Relaxed crystal structures

LiCu15Ga16Te16S16 (P1), relaxed in r2SCANh:
{"group": "P1", "cell": {"a": 11.379, "b": 11.368, "c": 13.674, "alpha": 113.89, "beta": 66.22, "gamma": 89.95}, "sites": [["Li", "1a", 0.4237, 0.4151, 0.5001], ["Cu", "1a", 0.076, 0.0753, 0.2499], ["Cu", "1a", 0.424, 0.4249, 1.0001], ["Cu", "1a", 0.0745, 0.0755, 0.7507], ["Cu", "1a", 0.4244, 0.9246, 0.4998], ["Cu", "1a", 0.0758, 0.576, 0.2497], ["Cu", "1a", 0.4243, 0.9248, 1], ["Cu", "1a", 0.0718, 0.5784, 0.7527], ["Cu", "1a", 0.9244, 0.4247, 0.5002], ["Cu", "1a", 0.5755, 0.0738, 0.249], ["Cu", "1a", 0.9243, 0.4243, 0.9999], ["Cu", "1a", 0.5759, 0.0759, 0.7495], ["Cu", "1a", 0.9241, 0.9235, 0.4999], ["Cu", "1a", 0.5756, 0.5754, 0.2499], ["Cu", "1a", 0.9241, 0.9243, 1], ["Cu", "1a", 0.5751, 0.5755, 0.7492], ["Ga", "1a", 0.2822, 0.3266, 0.2505], ["Ga", "1a", 0.1705, 0.2156, 0.5013], ["Ga", "1a", 0.2812, 0.3243, 0.7513], ["Ga", "1a", 0.1757, 0.2166, 0.9997], ["Ga", "1a", 0.2829, 0.8258, 0.2498], ["Ga", "1a", 0.1733, 0.7186, 0.5001], ["Ga", "1a", 0.283, 0.8269, 0.75], ["Ga", "1a", 0.1746, 0.717, 0.9994], ["Ga", "1a", 0.7875, 0.3249, 0.2474], ["Ga", "1a", 0.678, 0.215, 0.4985], ["Ga", "1a", 0.7821, 0.3259, 0.7503], ["Ga", "1a", 0.6738, 0.2174, 1.0003], ["Ga", "1a", 0.783, 0.8249, 0.2491], ["Ga", "1a", 0.6753, 0.718, 0.4995], ["Ga", "1a", 0.7822, 0.8256, 0.7501], ["Ga", "1a", 0.6731, 0.717, 0.9999], ["Te", "1a", 0.3657, 0.0143, 0.3756], ["Te", "1a", 0.4858, 0.1341, 0.1256], ["Te", "1a", 0.3677, 0.014, 0.8746], ["Te", "1a", 0.4872, 0.1337, 0.6243], ["Te", "1a", 0.3643, 0.5159, 0.375], ["Te", "1a", 0.4861, 0.6337, 0.1253], ["Te", "1a", 0.3665, 0.513, 0.8744], ["Te", "1a", 0.4874, 0.6368, 0.625], ["Te", "1a", 0.8684, 0.0113, 0.374], ["Te", "1a", 0.989, 0.1323, 0.1236], ["Te", "1a", 0.8657, 0.0136, 0.8756], ["Te", "1a", 0.984, 0.1321, 0.6261], ["Te", "1a", 0.8676, 0.5142, 0.3749], ["Te", "1a", 0.987, 0.6331, 0.1244], ["Te", "1a", 0.8647, 0.514, 0.8761], ["Te", "1a", 0.9861, 0.6342, 0.6252], ["S", "1a", 0.236, 0.3874, 0.1247], ["S", "1a", 0.1124, 0.264, 0.375], ["S", "1a", 0.2255, 0.3852, 0.6314], ["S", "1a", 0.1123, 0.2632, 0.8757], ["S", "1a", 0.2365, 0.8868, 0.1243], ["S", "1a", 0.1127, 0.7646, 0.3745], ["S", "1a", 0.2357, 0.888, 0.6248], ["S", "1a", 0.1134, 0.7648, 0.8746], ["S", "1a", 0.7363, 0.3871, 0.1248], ["S", "1a", 0.6233, 0.2573, 0.3686], ["S", "1a", 0.7363, 0.387, 0.6245], ["S", "1a", 0.6124, 0.2643, 0.8751], ["S", "1a", 0.7362, 0.8861, 0.1239], ["S", "1a", 0.6132, 0.7641, 0.3743], ["S", "1a", 0.7363, 0.8874, 0.6247], ["S", "1a", 0.6124, 0.7639, 0.8746]]}

Cu16Ga15AlTe16S16 (P1), relaxed in r2SCANh:
{"group": "P1", "cell": {"a": 11.353, "b": 11.349, "c": 13.669, "alpha": 113.83, "beta": 66.13, "gamma": 89.99}, "sites": [["Cu", "1a", 0.4241, 0.4243, 0.4999], ["Cu", "1a", 0.0758, 0.0759, 0.2498], ["Cu", "1a", 0.4243, 0.4243, 1.001], ["Cu", "1a", 0.0754, 0.0756, 0.7504], ["Cu", "1a", 0.424, 0.9241, 0.5005], ["Cu", "1a", 0.0753, 0.5757, 0.2511], ["Cu", "1a", 0.4242, 0.9244, 1.0007], ["Cu", "1a", 0.0754, 0.5756, 0.7505], ["Cu", "1a", 0.9236, 0.4251, 0.5007], ["Cu", "1a", 0.5755, 0.0753, 0.2504], ["Cu", "1a", 0.924, 0.4243, 1.0006], ["Cu", "1a", 0.5755, 0.0757, 0.7504], ["Cu", "1a", 0.924, 0.9243, 0.5004], ["Cu", "1a", 0.5759, 0.5756, 0.2505], ["Cu", "1a", 0.9238, 0.9238, 1.0003], ["Cu", "1a", 0.5754, 0.5757, 0.7506], ["Al", "1a", 0.2791, 0.3255, 0.2502], ["Ga", "1a", 0.1748, 0.217, 0.5003], ["Ga", "1a", 0.283, 0.3255, 0.75], ["Ga", "1a", 0.1741, 0.216, 0.9994], ["Ga", "1a", 0.2825, 0.8253, 0.2502], ["Ga", "1a", 0.1748, 0.7168, 0.5], ["Ga", "1a", 0.2828, 0.825, 0.7499], ["Ga", "1a", 0.1744, 0.7168, 1.0001], ["Ga", "1a", 0.7824, 0.3254, 0.2501], ["Ga", "1a", 0.6744, 0.217, 0.5], ["Ga", "1a", 0.7826, 0.3254, 0.7502], ["Ga", "1a", 0.6738, 0.2167, 1.0005], ["Ga", "1a", 0.7829, 0.8253, 0.2501], ["Ga", "1a", 0.674, 0.7171, 0.5004], ["Ga", "1a", 0.7826, 0.8256, 0.7503], ["Ga", "1a", 0.6742, 0.717, 1.0001], ["Te", "1a", 0.3665, 0.0131, 0.3754], ["Te", "1a", 0.4848, 0.1349, 0.1268], ["Te", "1a", 0.3666, 0.0129, 0.8752], ["Te", "1a", 0.4865, 0.1331, 0.6253], ["Te", "1a", 0.3657, 0.5123, 0.3741], ["Te", "1a", 0.4863, 0.6333, 0.1257], ["Te", "1a", 0.3666, 0.5131, 0.8758], ["Te", "1a", 0.4864, 0.6328, 0.6254], ["Te", "1a", 0.8668, 0.0135, 0.3753], ["Te", "1a", 0.986, 0.1329, 0.1252], ["Te", "1a", 0.8664, 0.0134, 0.8755], ["Te", "1a", 0.9865, 0.1333, 0.6253], ["Te", "1a", 0.8661, 0.5133, 0.3755], ["Te", "1a", 0.9866, 0.633, 0.1256], ["Te", "1a", 0.8664, 0.5132, 0.8755], ["Te", "1a", 0.9864, 0.6334, 0.6256], ["S", "1a", 0.2353, 0.3857, 0.1259], ["S", "1a", 0.1136, 0.2647, 0.3748], ["S", "1a", 0.2359, 0.3874, 0.6252], ["S", "1a", 0.1126, 0.2641, 0.8751], ["S", "1a", 0.2357, 0.8871, 0.1253], ["S", "1a", 0.1124, 0.7641, 0.3755], ["S", "1a", 0.2357, 0.8871, 0.6254], ["S", "1a", 0.1126, 0.7638, 0.8754], ["S", "1a", 0.7356, 0.3871, 0.1252], ["S", "1a", 0.6124, 0.2638, 0.3752], ["S", "1a", 0.7357, 0.3871, 0.6253], ["S", "1a", 0.6125, 0.2639, 0.8754], ["S", "1a", 0.7356, 0.8869, 0.1253], ["S", "1a", 0.6126, 0.764, 0.3754], ["S", "1a", 0.7357, 0.8872, 0.6253], ["S", "1a", 0.6125, 0.7641, 0.8754]]}
